Relaxed structures from a DFT study of an interstitial O2 molecule in amorphous In-Ga oxide (In:Ga = 1:5)

They can include metastable forms and reference structures, such as a clean host or a free molecule. Learned potentials proposed many of the starting structures, and made any amorphous part.

A periodic cell (Ga60In12O110, net moment 2 μB), relaxed in r2SCAN:
182
Lattice="12.9408 0 0 0 12.9408 0 0 0 12.9408" pbc="T T T"
O 9.587 12.311 0.063
Ga 6.173 5.36 0.2
In 12.188 8.202 0.167
O 6.049 8.594 0.259
Ga 10.03 1.19 0.398
O 8.274 1.737 0.442
O 5.788 2.015 0.426
O 2.882 2.24 0.382
Ga 5.13 10.292 0.439
Ga 7.877 8.334 0.464
O 8.548 9.995 0.706
In 2.734 0.22 0.813
O 7.566 4.288 0.82
O 1.109 8.48 0.943
O 6.502 11.606 0.874
Ga 5.621 0.259 1.141
O 0.184 3.334 1.083
O 0.001 6.118 1.103
O 11.657 0.577 1.217
Ga 9.4 4.256 1.304
O 10.471 2.782 1.37
O 11.8 10.84 1.402
Ga 1.964 3.387 1.501
Ga 1.922 6.792 1.517
O 10.613 8.221 1.468
O 1.38 11.837 1.487
O 2.809 5.04 1.598
Ga 7.063 2.584 1.759
O 8.056 7.082 1.782
In 2.242 9.971 1.837
O 5.556 5.972 1.87
Ga 12.083 2.192 2.158
O 10.4 5.504 2.194
In 9.978 10.12 2.205
O 4.442 10.428 2.216
Ga 12.686 12.35 2.278
O 4.198 0.168 2.363
O 6.873 0.851 2.561
Ga 4.328 4.851 2.715
O 3.082 8.035 2.683
O 0.612 1.132 2.796
Ga 9.711 7.207 2.843
Ga 12.198 5.871 2.865
O 8.359 3.228 3.02
O 5.29 3.253 2.954
Ga 6.747 6.842 3.091
O 2.106 3.2 3.348
O 1.163 6.494 3.389
O 9.648 11.864 3.401
Ga 4.428 9.024 3.521
Ga 7.929 12.656 3.536
O 6.133 8.438 3.748
O 9.178 8.895 3.725
O 1.245 9.701 3.734
Ga 4.888 11.905 3.673
O 11.348 7.18 3.931
O 6.714 11.363 3.944
O 11.231 2.156 3.957
O 12.669 4.506 4.09
O 12.385 11.848 4.083
O 8.533 6.26 4.212
Ga 1.613 1.61 4.293
Ga 9.444 2.275 4.253
Ga 1.633 4.814 4.321
O 3.467 5.25 4.308
Ga 1.805 8.018 4.346
Ga 4.813 2.2 4.424
O 6.033 5.779 4.517
In 7.438 4.312 4.6
O 4.112 10.516 4.639
In 7.541 9.643 4.844
Ga 1.029 11.185 4.844
O 4.855 0.405 4.925
O 8.483 0.856 4.94
O 2.03 12.792 4.906
Ga 10.738 11.517 4.986
Ga 12.099 3.177 5.257
O 3.478 8.164 5.277
Ga 11.782 8.182 5.38
O 3.22 2.215 5.491
O 6.18 2.89 5.509
O 9.173 3.611 5.489
In 4.453 6.381 5.684
O 0.727 2.38 5.753
O 11.565 9.974 5.79
Ga 8.894 6.855 5.897
O 0.542 7.577 5.858
O 9.006 10.844 5.915
Ga 3.356 0.34 6.161
O 1.598 4.905 6.255
O 7.556 8.018 6.329
O 1.79 10.354 6.279
Ga 3.742 9.927 6.361
O 10.575 12.835 6.42
Ga 8.675 12.581 6.521
O 10.397 7.738 6.649
O 6.855 12.864 6.68
Ga 6.796 1.779 6.793
O 11.356 3.372 6.908
O 5.814 9.925 6.871
Ga 2.092 3.106 7.019
O 0.013 12.09 6.976
O 3.925 11.789 7.115
O 0.382 0.284 7.187
Ga 0.708 6.236 7.184
Ga 9.538 3.755 7.346
O 9.1 5.608 7.28
Ga 5.684 11.707 7.519
In 10.368 9.727 7.603
O 4.461 6.495 7.691
O 8.114 2.66 7.817
O 2.684 1.181 7.872
O 3.729 3.567 7.922
Ga 6.977 8.856 7.869
O 3.2 9.093 7.977
Ga 1.553 9.942 8.029
O 5.789 1.845 8.324
O 12.062 6.116 8.287
Ga 10.738 12.86 8.308
Ga 10.253 6.579 8.406
O 8.393 9.896 8.434
O 8.882 12.787 8.472
Ga 12.072 3.095 8.649
O 0.956 3.391 8.576
O 12.906 9.217 8.567
Ga 4.552 4.94 8.73
O 1.611 6.809 8.692
Ga 3.332 7.476 8.954
O 11.059 11.182 8.963
O 11.727 1.235 9.053
Ga 4.117 1.936 9.051
O 6.38 4.712 9.112
O 10.413 3.784 9.171
O 6.214 11.599 9.236
O 1.47 11.356 9.276
Ga 2.212 0.06 9.41
Ga 6.96 2.92 9.368
O 6.571 7.809 9.35
O 10.487 8.264 9.386
Ga 8.024 11.476 9.464
In 12.845 7.47 9.777
O 3.993 0.157 9.859
O 9.065 6.009 9.889
Ga 7.211 6.137 9.955
O 3.866 5.912 10.104
In 12.674 10.596 10.249
Ga 1.484 3.11 10.415
O 1.214 1.162 10.544
O 3.339 2.865 10.506
O 3.595 8.466 10.524
O 8.202 2.86 10.744
O 5.769 2.295 10.827
O 12.496 3.173 10.842
Ga 9.694 9.175 10.847
Ga 12.282 1.133 10.887
Ga 9.991 3.202 10.873
Ga 5.291 12.225 10.896
O 8.552 10.597 10.988
In 5.562 8.432 11.143
O 0.714 8.809 11.232
O 7.12 12.819 11.391
Ga 9.928 6.266 11.505
O 11.778 6.637 11.498
O 5.558 10.496 11.521
O 12.321 12.279 11.493
O 10.595 1.612 11.599
O 1.59 4.599 11.611
O 6.588 6.419 11.678
Ga 3.224 5.45 11.772
O 11.209 9.803 11.771
Ga 7.208 1.687 11.882
O 9.016 7.811 11.95
Ga 2.42 8.632 11.994
Ga 4.394 2.632 12.119
O 10.172 4.585 12.263
O 4.644 4.472 12.513
In 12.562 4.677 12.478
O 4.404 12.851 12.55
Ga 7.942 11.492 12.604
O 2.807 6.952 12.729
Ga 11.208 11.504 12.729
O 3.248 9.985 12.91

A periodic cell (Ga60In12O110, net moment 2 μB), relaxed in HSE06:
182
Lattice="12.9408 0 0 0 12.9408 0 0 0 12.9408" pbc="T T T"
O 9.6 12.313 0.044
Ga 6.181 5.356 0.205
In 12.199 8.185 0.156
O 6.068 8.604 0.228
Ga 10.041 1.191 0.389
O 8.287 1.735 0.427
O 5.795 2.004 0.442
O 2.892 2.229 0.409
Ga 5.128 10.289 0.426
Ga 7.887 8.338 0.457
O 8.575 9.992 0.695
In 2.769 0.214 0.838
O 7.58 4.284 0.816
O 6.513 11.584 0.856
O 1.099 8.472 0.955
Ga 5.646 0.241 1.141
O 0.187 3.332 1.092
O 0 6.106 1.1
O 11.652 0.586 1.233
Ga 9.416 4.269 1.271
O 10.463 2.785 1.368
O 11.802 10.859 1.395
Ga 1.964 3.381 1.515
Ga 1.92 6.789 1.518
O 10.638 8.22 1.464
O 1.404 11.852 1.511
O 2.806 5.034 1.612
Ga 7.098 2.563 1.746
O 8.055 7.097 1.78
In 2.241 9.965 1.819
O 5.576 5.949 1.888
Ga 12.072 2.199 2.164
O 10.397 5.508 2.187
In 9.999 10.11 2.189
O 4.437 10.418 2.202
Ga 12.692 12.357 2.281
O 4.232 0.15 2.366
O 6.914 0.826 2.536
Ga 4.325 4.848 2.724
O 3.084 8.035 2.681
O 0.587 1.14 2.823
Ga 9.712 7.208 2.833
Ga 12.195 5.877 2.861
O 8.337 3.22 3.036
O 5.275 3.254 2.99
Ga 6.759 6.84 3.103
O 2.097 3.202 3.36
O 1.163 6.498 3.386
O 9.655 11.83 3.403
Ga 4.43 9.03 3.508
Ga 7.948 12.641 3.535
O 6.133 8.437 3.743
O 9.182 8.897 3.699
O 1.276 9.71 3.725
Ga 4.899 11.908 3.689
O 11.342 7.182 3.927
O 11.213 2.193 3.961
O 6.72 11.363 3.952
O 12.668 4.524 4.094
O 12.395 11.826 4.082
O 8.52 6.262 4.206
Ga 1.596 1.62 4.309
Ga 9.429 2.286 4.265
Ga 1.631 4.822 4.323
O 3.465 5.26 4.314
Ga 1.812 8.023 4.332
Ga 4.798 2.211 4.455
O 6.041 5.791 4.545
In 7.405 4.296 4.594
O 4.122 10.513 4.635
In 7.56 9.636 4.813
Ga 1.054 11.186 4.828
O 4.837 0.413 4.93
O 8.505 0.837 4.929
O 2.022 12.805 4.917
Ga 10.742 11.51 4.984
Ga 12.095 3.198 5.256
O 3.476 8.166 5.272
Ga 11.77 8.177 5.38
O 3.206 2.217 5.511
O 6.172 2.884 5.533
O 9.128 3.61 5.503
In 4.45 6.396 5.677
O 0.717 2.401 5.758
O 0.532 7.582 5.845
O 11.534 9.962 5.792
Ga 8.877 6.85 5.893
O 8.985 10.841 5.91
Ga 3.347 0.344 6.171
O 1.584 4.913 6.256
O 7.558 8.037 6.316
O 1.792 10.367 6.28
Ga 3.744 9.931 6.36
O 10.569 12.811 6.42
Ga 8.668 12.576 6.512
O 10.379 7.74 6.642
O 6.852 12.884 6.695
Ga 6.786 1.794 6.831
O 11.336 3.376 6.9
O 5.792 9.925 6.895
Ga 2.083 3.12 7.022
O 0.014 12.114 6.986
O 3.93 11.793 7.108
O 0.372 0.294 7.176
Ga 0.704 6.254 7.176
O 9.103 5.618 7.28
Ga 9.523 3.765 7.351
Ga 5.685 11.709 7.52
In 10.334 9.731 7.59
O 4.45 6.485 7.679
O 8.104 2.674 7.839
O 2.687 1.169 7.888
O 3.708 3.568 7.942
Ga 6.968 8.856 7.859
O 3.194 9.087 7.971
Ga 1.561 9.947 8.029
O 12.061 6.147 8.279
Ga 10.73 12.844 8.306
O 5.778 1.874 8.353
Ga 10.254 6.598 8.395
O 8.376 9.897 8.424
O 8.882 12.77 8.462
Ga 12.061 3.077 8.633
O 0.94 3.377 8.577
O 12.927 9.219 8.584
Ga 4.552 4.941 8.724
O 1.606 6.814 8.685
Ga 3.328 7.468 8.944
O 11.06 11.166 8.946
O 11.709 1.228 9.049
Ga 4.101 1.937 9.059
O 6.375 4.725 9.123
O 10.42 3.78 9.171
O 6.218 11.623 9.235
O 6.575 7.812 9.348
O 1.468 11.358 9.276
Ga 2.218 0.054 9.424
Ga 6.954 2.94 9.39
O 10.475 8.276 9.376
Ga 8.019 11.469 9.458
In 12.854 7.475 9.773
O 3.992 0.161 9.88
O 9.067 6.019 9.884
Ga 7.215 6.145 9.961
O 3.847 5.897 10.093
In 12.673 10.593 10.239
Ga 1.479 3.102 10.413
O 1.205 1.158 10.534
O 3.334 2.849 10.525
O 3.607 8.439 10.521
O 8.212 2.85 10.743
Ga 9.703 9.177 10.849
Ga 12.281 1.131 10.876
O 5.777 2.318 10.856
Ga 9.998 3.2 10.868
O 12.5 3.168 10.854
Ga 5.292 12.223 10.903
O 8.554 10.595 10.979
In 5.568 8.439 11.129
O 0.718 8.801 11.232
O 7.114 12.818 11.402
Ga 9.945 6.271 11.487
O 11.79 6.639 11.489
O 5.533 10.489 11.504
O 12.316 12.274 11.474
O 10.606 1.618 11.599
O 1.592 4.587 11.61
O 6.587 6.414 11.68
Ga 3.221 5.445 11.764
O 11.222 9.801 11.763
Ga 7.213 1.682 11.879
O 9.03 7.809 11.946
Ga 2.426 8.618 11.98
Ga 4.399 2.642 12.137
O 10.182 4.593 12.251
O 4.642 4.481 12.522
In 12.582 4.665 12.478
Ga 7.958 11.49 12.599
O 4.412 12.824 12.57
O 2.784 6.94 12.723
Ga 11.216 11.499 12.717
O 3.243 9.962 12.905

A periodic cell (Ga60In12O110, charge -1, net moment 1 μB), relaxed in r2SCAN:
182
Lattice="12.9408 0 0 0 12.9408 0 0 0 12.9408" pbc="T T T"
O 3.396 9.883 0.012
In 12.261 8.201 0.122
O 9.585 12.329 0.094
Ga 6.172 5.407 0.237
O 6.058 8.647 0.282
Ga 10.027 1.216 0.398
O 8.267 1.748 0.446
O 5.79 2.037 0.436
O 2.946 2.288 0.428
Ga 7.879 8.394 0.473
Ga 5.183 10.348 0.467
O 8.498 10.074 0.718
O 7.558 4.312 0.806
O 1.191 8.556 0.938
O 6.447 11.748 0.878
O 11.711 0.657 1.118
O 0.141 3.412 1.089
O 0.034 6.192 1.086
Ga 5.423 0.336 1.185
Ga 9.383 4.288 1.329
O 11.857 10.899 1.262
O 10.451 2.805 1.383
O 10.617 8.285 1.355
O 1.482 12.055 1.352
Ga 1.938 3.429 1.456
Ga 2.001 6.858 1.533
O 2.844 5.058 1.578
O 8.078 7.11 1.743
Ga 7.08 2.611 1.75
In 2.271 10.153 1.755
O 5.6 5.979 1.947
O 10.44 5.548 2.145
In 10.046 10.205 2.115
Ga 12.065 2.239 2.163
Ga 12.752 12.416 2.155
O 4.461 10.554 2.268
O 4.377 0.413 2.726
O 6.909 0.94 2.657
Ga 4.335 4.82 2.7
O 3.144 8.065 2.689
Ga 12.231 5.901 2.844
Ga 9.752 7.266 2.769
O 0.52 1.172 2.855
O 5.428 3.306 2.936
O 8.389 3.295 3.003
Ga 6.83 6.84 3.149
O 1.966 3.281 3.299
O 1.205 6.527 3.375
O 9.695 11.909 3.361
Ga 4.481 9.041 3.484
Ga 7.998 12.713 3.538
O 9.277 8.97 3.642
O 1.294 9.743 3.614
O 6.2 8.479 3.694
O 11.403 7.271 3.823
Ga 4.975 11.845 3.764
O 6.815 11.373 3.938
O 12.386 11.8 3.942
O 11.218 2.257 3.979
Ga 4.903 1.8 4.101
O 8.539 6.343 4.135
Ga 1.648 1.628 4.241
O 12.642 4.615 4.179
Ga 9.438 2.367 4.284
Ga 1.631 4.841 4.314
O 3.486 5.215 4.299
Ga 1.839 8.076 4.287
In 7.209 4.169 4.542
O 6.108 5.861 4.688
O 4.186 10.442 4.708
In 7.663 9.66 4.763
Ga 0.997 11.181 4.761
Ga 10.803 11.543 4.942
O 1.961 12.756 4.91
O 8.583 0.869 4.977
O 3.302 2.056 5.134
O 4.98 0.15 5.208
Ga 12.137 3.204 5.29
O 3.452 8.111 5.306
Ga 11.76 8.205 5.328
O 6.118 2.625 5.359
O 9.024 3.684 5.496
In 4.397 6.323 5.722
O 0.771 2.372 5.783
O 0.523 7.619 5.85
O 11.632 9.997 5.771
Ga 8.824 6.829 5.862
O 9.094 10.892 5.884
Ga 3.336 0.354 6.06
O 1.752 10.264 6.137
O 1.563 4.908 6.261
O 7.592 8.126 6.313
Ga 3.703 9.802 6.383
O 10.749 12.841 6.39
O 10.365 7.73 6.55
Ga 8.809 12.641 6.547
Ga 6.689 1.701 6.785
O 6.973 12.806 6.78
O 11.305 3.381 6.906
O 5.656 9.896 6.991
Ga 1.942 3.129 7.108
Ga 0.633 6.249 7.136
Ga 9.436 3.755 7.332
O 9.008 5.64 7.287
O 3.809 11.766 7.27
In 10.254 9.716 7.508
Ga 5.675 11.707 7.49
O 2.655 1.122 7.743
O 4.404 6.473 7.728
O 7.973 2.672 7.788
Ga 1.291 9.712 7.78
O 3.622 3.539 7.888
Ga 6.941 8.882 7.878
O 3.014 9.025 7.961
O 5.653 1.832 8.302
O 11.976 6.063 8.257
Ga 10.937 12.858 8.269
Ga 10.167 6.586 8.405
O 8.292 10.031 8.36
O 9.048 12.847 8.471
O 12.799 9.005 8.609
Ga 11.996 3.158 8.702
O 0.913 3.339 8.677
O 1.576 6.695 8.656
O 1.19 11.361 8.697
Ga 2.662 12.367 8.726
Ga 4.433 4.906 8.752
O 11.117 11.123 8.782
Ga 3.966 1.902 9.043
Ga 3.258 7.452 8.982
O 11.879 1.254 9.063
O 10.261 3.737 9.115
O 6.26 4.693 9.143
O 6.21 11.731 9.226
O 10.273 8.28 9.279
Ga 6.854 2.895 9.353
O 6.546 7.826 9.355
Ga 8.036 11.599 9.438
O 3.918 0.119 9.844
In 12.846 7.258 9.815
O 8.976 5.972 9.909
Ga 7.122 6.127 9.956
O 3.761 5.885 10.126
In 12.655 10.571 10.105
O 3.251 2.832 10.515
O 3.577 8.485 10.516
Ga 1.383 3.139 10.576
O 8.097 2.917 10.744
O 5.696 2.221 10.821
O 12.315 3.419 10.754
Ga 9.653 9.203 10.792
Ga 9.892 3.283 10.867
Ga 5.307 12.29 10.91
Ga 12.179 1.187 10.962
O 8.6 10.694 10.952
In 5.535 8.474 11.172
O 2.064 11.848 11.19
O 12.051 12.296 11.249
O 0.71 8.417 11.304
O 1.012 1.444 11.389
O 7.143 12.866 11.371
Ga 9.8 6.293 11.533
O 11.64 6.598 11.486
O 5.616 10.555 11.527
O 10.507 1.699 11.59
O 1.311 10.839 11.564
O 1.547 4.646 11.704
O 6.524 6.454 11.684
O 11.228 9.766 11.664
Ga 3.209 5.457 11.835
Ga 7.179 1.719 11.903
O 8.93 7.876 11.909
Ga 2.419 8.61 12.039
Ga 4.389 2.662 12.132
O 10.049 4.615 12.296
O 4.67 4.492 12.504
In 12.46 4.738 12.498
O 4.349 12.937 12.546
Ga 11.161 11.479 12.593
Ga 7.915 11.563 12.601
In 2.269 0.365 12.804
O 2.942 6.976 12.792

A periodic cell (Ga60In12O110, charge -1, net moment 1 μB), relaxed in HSE06:
182
Lattice="12.9408 0 0 0 12.9408 0 0 0 12.9408" pbc="T T T"
O 3.386 9.861 0.021
In 12.29 8.171 0.133
O 9.591 12.337 0.069
Ga 6.176 5.399 0.239
O 6.078 8.665 0.244
Ga 10.033 1.222 0.392
O 8.275 1.753 0.43
O 5.793 2.03 0.445
O 2.938 2.284 0.434
Ga 5.174 10.345 0.444
Ga 7.892 8.401 0.459
O 8.52 10.078 0.7
O 7.565 4.309 0.81
O 6.442 11.731 0.848
O 1.195 8.537 0.988
O 11.697 0.664 1.14
O 0.139 3.406 1.092
O 0.033 6.175 1.093
Ga 5.437 0.325 1.18
Ga 9.389 4.298 1.315
O 10.643 8.288 1.344
O 11.849 10.918 1.255
O 1.48 12.062 1.349
O 10.439 2.808 1.39
Ga 1.935 3.424 1.47
O 2.849 5.044 1.607
Ga 2.017 6.85 1.554
Ga 7.102 2.594 1.742
O 8.081 7.126 1.734
In 2.261 10.16 1.745
O 5.62 5.955 1.961
O 10.435 5.554 2.145
In 10.059 10.201 2.098
Ga 12.055 2.245 2.17
Ga 12.75 12.421 2.159
O 4.46 10.546 2.255
O 6.942 0.913 2.621
O 4.41 0.396 2.728
Ga 4.342 4.813 2.718
O 3.166 8.038 2.713
Ga 12.227 5.905 2.848
Ga 9.758 7.274 2.758
O 0.498 1.171 2.877
O 5.43 3.294 2.959
O 8.372 3.289 3.016
Ga 6.85 6.83 3.152
O 1.937 3.284 3.312
O 1.214 6.526 3.384
O 9.699 11.887 3.357
Ga 4.497 9.044 3.456
Ga 8.009 12.7 3.533
O 9.283 8.982 3.613
O 1.345 9.754 3.621
O 6.204 8.463 3.695
O 11.405 7.283 3.813
Ga 4.984 11.829 3.768
O 6.823 11.363 3.934
O 12.395 11.774 3.938
O 11.207 2.293 3.987
Ga 4.893 1.777 4.102
O 8.545 6.375 4.127
O 12.639 4.634 4.19
Ga 1.629 1.631 4.255
Ga 9.429 2.38 4.294
Ga 1.631 4.847 4.322
O 3.495 5.204 4.319
Ga 1.855 8.076 4.286
In 7.163 4.124 4.535
O 6.128 5.847 4.701
In 7.679 9.65 4.733
O 4.2 10.416 4.702
Ga 1.007 11.175 4.767
Ga 10.804 11.541 4.933
O 1.939 12.76 4.93
O 8.593 0.86 4.959
O 3.296 2.036 5.111
O 4.965 0.127 5.205
Ga 12.136 3.225 5.296
O 3.436 8.096 5.338
Ga 11.748 8.204 5.327
O 6.105 2.589 5.37
O 8.977 3.68 5.507
In 4.417 6.335 5.711
O 0.768 2.39 5.794
O 0.507 7.622 5.842
O 11.602 9.991 5.766
Ga 8.812 6.829 5.859
O 9.077 10.893 5.871
Ga 3.328 0.353 6.054
O 1.747 10.257 6.152
O 1.539 4.915 6.269
O 7.591 8.14 6.302
Ga 3.701 9.788 6.379
O 10.736 12.838 6.371
O 10.349 7.74 6.544
Ga 8.795 12.638 6.528
Ga 6.684 1.712 6.818
O 6.963 12.821 6.785
O 11.292 3.392 6.908
O 5.639 9.897 7.008
Ga 1.923 3.155 7.123
Ga 0.628 6.272 7.134
Ga 9.426 3.769 7.337
O 9.022 5.652 7.284
O 3.809 11.77 7.266
In 10.219 9.732 7.486
Ga 5.671 11.706 7.486
O 2.666 1.124 7.739
O 4.401 6.463 7.716
O 7.965 2.688 7.804
Ga 1.318 9.732 7.813
O 3.603 3.543 7.899
Ga 6.933 8.885 7.866
O 3.03 9.035 7.979
Ga 10.927 12.865 8.242
O 5.644 1.867 8.322
O 11.981 6.108 8.262
O 8.273 10.042 8.34
Ga 10.175 6.617 8.393
O 9.045 12.836 8.45
O 1.576 6.711 8.649
Ga 11.986 3.15 8.703
O 0.899 3.329 8.689
Ga 4.437 4.907 8.744
O 12.847 9.025 8.674
O 11.125 11.129 8.733
O 1.203 11.384 8.708
Ga 2.675 12.38 8.709
Ga 3.954 1.907 9.048
Ga 3.262 7.445 8.975
O 11.861 1.253 9.058
O 10.262 3.74 9.12
O 6.26 4.709 9.151
O 6.211 11.755 9.219
O 10.254 8.311 9.256
Ga 6.848 2.916 9.37
O 6.551 7.833 9.351
Ga 8.03 11.598 9.423
O 3.913 0.121 9.847
In 12.87 7.266 9.83
O 8.982 5.994 9.9
Ga 7.13 6.138 9.96
O 3.741 5.865 10.115
In 12.635 10.618 10.083
O 3.247 2.819 10.527
O 3.591 8.445 10.527
Ga 1.381 3.129 10.588
O 8.102 2.907 10.742
O 5.7 2.24 10.84
O 12.322 3.417 10.761
Ga 9.666 9.21 10.79
Ga 9.89 3.288 10.87
O 8.595 10.693 10.935
Ga 5.301 12.293 10.908
Ga 12.179 1.196 10.955
In 5.546 8.483 11.152
O 2.037 11.816 11.218
O 12.037 12.308 11.238
O 1.008 1.438 11.395
O 0.732 8.346 11.363
O 7.13 12.865 11.376
Ga 9.815 6.297 11.518
O 11.651 6.586 11.477
O 5.57 10.552 11.499
O 10.519 1.715 11.595
O 11.243 9.777 11.642
O 1.292 10.818 11.558
O 1.552 4.635 11.71
O 6.526 6.45 11.686
Ga 3.211 5.449 11.829
Ga 7.177 1.717 11.9
O 8.947 7.879 11.9
Ga 2.441 8.574 12.049
Ga 4.389 2.663 12.146
O 10.048 4.624 12.288
O 4.668 4.492 12.511
In 12.476 4.732 12.498
Ga 11.162 11.477 12.582
Ga 7.926 11.568 12.591
O 4.341 12.936 12.55
In 2.27 0.365 12.8
O 2.951 6.951 12.813

A periodic cell (Ga60In12O110, charge -2), relaxed in r2SCAN:
182
Lattice="12.9408 0 0 0 12.9408 0 0 0 12.9408" pbc="T T T"
O 9.529 12.304 0.129
Ga 6.153 5.355 0.229
In 12.124 8.281 0.268
O 6.018 8.607 0.278
Ga 9.991 1.196 0.442
O 8.203 1.643 0.541
O 5.756 1.997 0.46
O 2.927 2.239 0.498
Ga 7.854 8.375 0.514
Ga 5.144 10.306 0.45
O 1.136 8.602 0.726
O 7.539 4.261 0.805
O 8.376 10.086 0.778
O 6.34 11.79 0.862
Ga 5.216 0.309 1.052
O 12.939 6.262 1.124
O 11.63 0.633 1.227
O 0.086 3.541 1.226
O 1.386 12 1.283
O 10.425 2.804 1.388
Ga 9.368 4.294 1.356
O 10.453 8.296 1.417
O 11.762 10.845 1.359
Ga 1.911 3.421 1.468
O 2.821 5.07 1.539
Ga 1.943 6.854 1.465
In 2.233 10.128 1.695
Ga 7.038 2.579 1.798
O 8.041 7.068 1.767
O 5.559 5.965 1.923
Ga 12.053 2.237 2.179
O 10.427 5.543 2.202
In 9.904 10.226 2.203
O 4.418 10.477 2.216
Ga 12.711 12.392 2.188
O 3.06 8.092 2.537
O 4.344 0.33 2.664
Ga 4.298 4.803 2.696
O 0.547 1.164 2.833
Ga 9.706 7.248 2.844
O 6.834 1.044 2.915
O 5.425 3.313 2.918
Ga 12.219 5.877 2.89
O 8.398 3.302 3.016
Ga 6.784 6.824 3.148
O 1.929 3.313 3.317
O 1.193 6.508 3.369
O 9.67 11.963 3.4
Ga 4.423 8.968 3.461
O 1.222 9.716 3.539
O 6.161 8.46 3.689
O 9.195 8.95 3.714
Ga 5.001 11.796 3.682
Ga 7.968 12.746 3.656
O 11.401 7.289 3.834
O 6.832 11.331 3.866
Ga 5.049 1.72 4.037
O 11.241 2.267 3.997
O 12.365 11.815 3.984
Ga 1.703 1.616 4.207
O 8.529 6.312 4.178
Ga 9.455 2.375 4.296
O 12.628 4.654 4.288
O 3.462 5.211 4.302
Ga 1.795 8.069 4.255
Ga 1.614 4.842 4.376
In 7.234 4.18 4.561
O 6.075 5.834 4.651
O 4.21 10.422 4.652
Ga 0.997 11.158 4.724
In 7.587 9.657 4.858
O 1.978 12.718 4.884
O 3.387 1.981 5.004
Ga 10.772 11.516 4.984
O 5.06 0.088 5.149
O 8.626 0.893 5.071
O 3.488 8.092 5.131
Ga 12.175 3.175 5.328
O 6.132 2.647 5.387
Ga 11.779 8.157 5.373
O 9.054 3.697 5.505
In 4.391 6.33 5.708
O 0.829 2.353 5.784
O 0.559 7.554 5.847
O 11.629 9.965 5.752
Ga 8.858 6.82 5.896
O 9.067 10.919 5.889
Ga 3.403 0.316 5.984
O 1.784 10.161 6.022
O 7.587 8.063 6.332
Ga 3.733 9.854 6.337
O 1.571 4.878 6.353
O 10.799 12.793 6.462
O 10.406 7.673 6.61
Ga 8.842 12.628 6.612
Ga 6.72 1.723 6.806
O 11.335 3.347 6.938
O 5.828 9.918 6.91
O 6.996 12.832 6.856
Ga 1.933 3.053 7.189
Ga 0.63 6.222 7.224
O 3.845 11.702 7.197
Ga 9.452 3.731 7.335
O 8.997 5.616 7.316
Ga 5.694 11.701 7.515
O 2.718 1.098 7.644
Ga 1.303 9.441 7.614
O 4.423 6.389 7.711
In 10.615 9.647 7.677
O 8.028 2.627 7.814
O 3.075 8.821 7.76
Ga 7.073 8.904 7.893
O 3.601 3.486 7.981
O 12.644 8.859 8.194
O 5.696 1.902 8.328
O 12 5.976 8.335
Ga 11.006 12.837 8.332
Ga 10.199 6.489 8.441
O 8.559 9.882 8.436
O 9.121 12.763 8.524
O 1.45 10.95 8.632
Ga 4.506 4.848 8.746
O 1.519 6.798 8.746
Ga 2.594 12.361 8.717
Ga 11.967 3.228 8.771
O 0.9 3.254 8.772
O 11.367 11.157 8.946
Ga 3.996 1.828 9.046
Ga 3.284 7.385 8.963
O 10.202 3.763 9.101
O 6.332 4.691 9.138
O 11.811 1.303 9.166
O 6.324 11.497 9.216
Ga 6.93 2.894 9.398
O 6.619 7.829 9.352
O 10.452 8.165 9.435
Ga 8.141 11.48 9.427
O 4.126 12.934 9.618
In 12.71 7.496 9.798
O 1.336 0.121 9.984
O 9.023 5.985 9.957
Ga 7.173 6.121 9.969
O 3.756 5.807 10.101
In 0.12 10.837 10.239
O 3.658 8.453 10.453
O 3.18 2.595 10.58
Ga 1.356 3.077 10.65
O 5.729 2.29 10.85
O 8.173 2.905 10.802
O 12.126 3.631 10.752
Ga 9.698 9.191 10.839
Ga 10.006 3.314 10.907
Ga 5.334 12.238 10.851
Ga 12.16 1.1 11.03
O 0.823 8.93 10.952
O 8.636 10.678 11.006
O 1.799 12.064 11.024
In 5.596 8.459 11.143
O 7.106 12.872 11.373
O 5.655 10.537 11.547
O 12.082 12.254 11.451
O 10.502 1.68 11.648
Ga 9.858 6.346 11.572
O 11.716 6.737 11.579
O 1.548 4.596 11.729
O 6.514 6.418 11.68
O 0.711 1.768 11.848
Ga 3.199 5.431 11.82
O 11.216 9.718 11.784
Ga 7.187 1.727 11.934
O 8.899 7.882 11.935
Ga 2.417 8.673 11.91
Ga 4.351 2.589 12.149
O 4.236 0.065 12.392
O 10.066 4.687 12.358
O 4.638 4.45 12.496
In 12.471 4.78 12.531
Ga 7.848 11.571 12.62
In 2.113 0.365 12.718
O 2.798 6.99 12.667
Ga 11.075 11.395 12.669
O 3.318 9.992 12.831
